Relaxed surfaces of HfZr2N (C2221)

Miller indices refer to the conventional cell with roughly a = 5.6 Å, b = 9.7 Å, c = 5.2 Å. A slab's termination, or an adsorbate's site, needn't be the most stable one. Unless it was free, the lattice is the bulk crystal's, which may come from another functional.

A (201) slab with H added as an adsorbate (1 H, 8 Hf, 8 N and 16 Zr atoms), relaxed in r2SCAN with the first 16 atoms held:
33
Lattice="7.6837 0 0 1.5705 7.5215 0 0 0 23.9621" pbc="T T F"
N 6.714 3.367 7.244
N 2.704 4.24 7.312
Zr 8.232 4.672 7.333
Zr 6.032 7.141 7.352
Hf 2.498 2.066 7.49
Zr 7.005 1.41 7.749
Hf 4.852 4.07 7.701
Zr 3.052 6.503 7.75
N 2.95 0.334 8.742
Zr 4.576 1.557 9.753
Zr 2.463 4.163 9.75
Hf 8.201 6.665 9.881
N 6.822 1.364 9.989
Hf 1.35 1.098 10.097
Zr 7.091 3.602 10.225
Zr 4.972 6.203 10.227
N 8.618 4.936 11.235
Zr 6.62 1.255 12.233
Zr 2.539 6.172 12.284
Hf 4.643 3.763 12.359
N 4.807 5.987 12.488
Hf 7.054 5.71 12.649
Zr 3.53 0.699 12.706
Zr 1.403 3.266 12.669
N 5.076 2.04 13.714
Zr 6.728 3.246 14.691
Zr 4.625 5.851 14.674
Hf 0.971 0.919 14.769
Hf 3.474 2.806 14.989
Zr 5.574 0.387 15.065
N 1.316 3.051 15.085
Zr 1.493 5.272 15.087
H 8.978 7.221 15.945

A (201) slab with H added as an adsorbate (1 H, 8 Hf, 8 N and 16 Zr atoms), relaxed in r2SCAN with the first 16 atoms held:
33
Lattice="7.6837 0 0 1.5705 7.5215 0 0 0 23.9621" pbc="T T F"
N 6.714 3.367 7.244
N 2.704 4.24 7.312
Zr 8.232 4.672 7.333
Zr 6.032 7.141 7.352
Hf 2.498 2.066 7.49
Zr 7.005 1.41 7.749
Hf 4.852 4.07 7.701
Zr 3.052 6.503 7.75
N 2.95 0.334 8.742
Zr 4.576 1.557 9.753
Zr 2.463 4.163 9.75
Hf 8.201 6.665 9.881
N 6.822 1.364 9.989
Hf 1.35 1.098 10.097
Zr 7.091 3.602 10.225
Zr 4.972 6.203 10.227
N 8.613 4.938 11.235
Zr 6.62 1.26 12.239
Zr 2.541 6.171 12.268
Hf 4.641 3.769 12.378
N 4.815 5.988 12.485
Zr 3.531 0.698 12.715
Zr 1.399 3.267 12.67
Hf 7.048 5.703 12.656
N 5.083 2.057 13.676
Hf 0.991 0.92 14.705
Zr 6.708 3.217 14.744
Zr 4.581 5.898 14.681
Hf 3.465 2.792 15.01
Zr 5.544 0.402 15.083
N 1.299 3.049 15.089
Zr 1.513 5.271 15.091
H 5.192 2.256 16.132

A (131) slab (8 Hf, 8 N and 16 Zr atoms), relaxed in r2SCAN with the first 16 atoms held:
32
Lattice="7.6837 0 0 1.4946 7.5755 0 0 0 23.9069" pbc="T T F"
N 2.689 4.475 7.223
Zr 3.46 0.667 7.321
Hf 1.221 3.137 7.341
N 6.793 3.53 7.286
Zr 6.938 5.764 7.434
Zr 6.441 1.285 7.737
Zr 4.582 3.73 7.679
Hf 2.433 6.404 7.758
N 6.457 7.505 8.725
Zr 7.015 3.639 9.714
Hf 4.858 6.291 9.696
Zr 1.313 1.126 9.806
N 2.645 6.44 9.941
Zr 8.083 6.704 10.095
Hf 4.542 1.542 10.207
Zr 2.387 4.197 10.192
N 0.863 2.862 11.206
Hf 6.964 1.639 12.211
Zr 2.864 6.556 12.179
Zr 4.875 4.045 12.266
N 4.739 1.785 12.423
Zr 2.455 2.047 12.633
Hf 8.113 4.483 12.647
Zr 5.969 7.121 12.661
N 4.408 5.765 13.652
Zr 4.917 1.927 14.612
Hf 2.777 4.574 14.6
Zr 8.523 6.889 14.643
Zr 6.033 4.962 14.948
Zr 8.046 2.495 15.038
N 8.267 4.688 15.007
Hf 3.913 7.388 14.98

A (131) slab (8 Hf, 8 N and 16 Zr atoms), relaxed in r2SCAN with the first 16 atoms held:
32
Lattice="7.6837 0 0 1.4946 7.5755 0 0 0 23.9069" pbc="T T F"
Zr 8.061 2.48 6.379
N 8.286 4.682 6.39
Zr 6.051 4.968 6.439
Hf 3.925 7.401 6.419
Zr 4.926 1.932 6.797
Hf 2.796 4.57 6.8
Zr 8.547 6.893 6.766
N 4.429 5.766 7.736
Hf 8.125 4.469 8.725
Zr 5.97 7.124 8.74
Zr 2.487 2.056 8.837
N 4.733 1.792 8.991
Zr 4.896 4.053 9.126
Hf 6.946 1.642 9.236
Zr 2.915 6.566 9.218
N 0.862 2.857 10.207
Hf 4.546 1.584 11.201
Zr 2.366 4.167 11.334
Zr 8.097 6.719 11.255
N 2.682 6.414 11.498
Zr 1.353 1.152 11.619
Zr 7.002 3.605 11.666
Hf 4.912 6.286 11.668
N 6.504 7.49 12.64
Hf 2.46 6.43 13.634
Zr 6.465 1.261 13.658
Zr 4.629 3.699 13.745
Zr 6.997 5.731 13.922
N 2.695 4.455 13.985
Zr 3.522 0.623 14.084
Hf 1.25 3.082 14.065
N 6.833 3.507 14.113

A (131) slab with H added as an adsorbate (1 H, 8 Hf, 8 N and 16 Zr atoms), relaxed in r2SCAN with the first 16 atoms held:
33
Lattice="7.6837 0 0 1.4946 7.5755 0 0 0 23.9069" pbc="T T F"
N 2.689 4.475 7.223
Zr 3.46 0.667 7.321
Hf 1.221 3.137 7.341
N 6.793 3.53 7.286
Zr 6.938 5.764 7.434
Zr 6.441 1.285 7.737
Zr 4.582 3.73 7.679
Hf 2.433 6.404 7.758
N 6.457 7.505 8.725
Zr 7.015 3.639 9.714
Hf 4.858 6.291 9.696
Zr 1.313 1.126 9.806
N 2.645 6.44 9.941
Zr 8.083 6.704 10.095
Hf 4.542 1.542 10.207
Zr 2.387 4.197 10.192
N 0.861 2.863 11.203
Hf 6.966 1.637 12.214
Zr 2.85 6.567 12.178
Zr 4.874 4.049 12.263
N 4.741 1.778 12.426
Zr 2.456 2.046 12.623
Hf 8.108 4.48 12.642
Zr 5.972 7.114 12.663
N 4.406 5.775 13.658
Zr 4.88 1.953 14.605
Hf 2.774 4.56 14.581
Zr 8.532 6.869 14.712
Zr 8.064 2.488 15.024
N 8.244 4.678 14.999
Zr 6.021 4.961 14.967
Hf 3.902 7.392 14.967
H 0.656 0.545 15.881

A (131) slab with H added as an adsorbate (1 H, 8 Hf, 8 N and 16 Zr atoms), relaxed in r2SCAN with the first 16 atoms held:
33
Lattice="7.6837 0 0 1.4946 7.5755 0 0 0 23.9069" pbc="T T F"
N 2.689 4.475 7.223
Zr 3.46 0.667 7.321
Hf 1.221 3.137 7.341
N 6.793 3.53 7.286
Zr 6.938 5.764 7.434
Zr 6.441 1.285 7.737
Zr 4.582 3.73 7.679
Hf 2.433 6.404 7.758
N 6.457 7.505 8.725
Zr 7.015 3.639 9.714
Hf 4.858 6.291 9.696
Zr 1.313 1.126 9.806
N 2.645 6.44 9.941
Zr 8.083 6.704 10.095
Hf 4.542 1.542 10.207
Zr 2.387 4.197 10.192
N 0.862 2.866 11.209
Hf 6.965 1.64 12.196
Zr 2.86 6.556 12.174
Zr 4.879 4.04 12.279
N 4.735 1.784 12.435
Zr 2.457 2.047 12.636
Hf 8.104 4.493 12.65
Zr 5.971 7.12 12.652
N 4.398 5.766 13.664
Zr 4.973 1.893 14.634
Hf 2.767 4.569 14.61
Zr 8.499 6.93 14.738
Zr 6.04 4.983 14.939
N 8.276 4.699 14.991
Hf 3.924 7.396 14.959
Zr 7.974 2.493 15.053
H 6.569 1.132 15.845

A (131) slab with H added as an adsorbate (1 H, 8 Hf, 8 N and 16 Zr atoms), relaxed in r2SCAN with the first 16 atoms held:
33
Lattice="7.6837 0 0 1.4946 7.5755 0 0 0 23.9069" pbc="T T F"
N 2.689 4.475 7.223
Zr 3.46 0.667 7.321
Hf 1.221 3.137 7.341
N 6.793 3.53 7.286
Zr 6.938 5.764 7.434
Zr 6.441 1.285 7.737
Zr 4.582 3.73 7.679
Hf 2.433 6.404 7.758
N 6.457 7.505 8.725
Zr 7.015 3.639 9.714
Hf 4.858 6.291 9.696
Zr 1.313 1.126 9.806
N 2.645 6.44 9.941
Zr 8.083 6.704 10.095
Hf 4.542 1.542 10.207
Zr 2.387 4.197 10.192
N 0.867 2.861 11.204
Hf 6.966 1.638 12.202
Zr 2.853 6.554 12.186
Zr 4.877 4.041 12.293
N 4.731 1.779 12.421
Zr 2.459 2.054 12.635
Hf 8.112 4.481 12.644
Zr 5.966 7.119 12.662
N 4.406 5.764 13.615
Zr 4.932 1.9 14.611
Hf 2.79 4.601 14.637
Zr 8.514 6.897 14.63
Zr 8.052 2.497 15.034
N 8.261 4.696 15.004
Zr 6.038 4.992 14.99
Hf 3.943 7.375 14.995
H 4.19 5.536 16.045
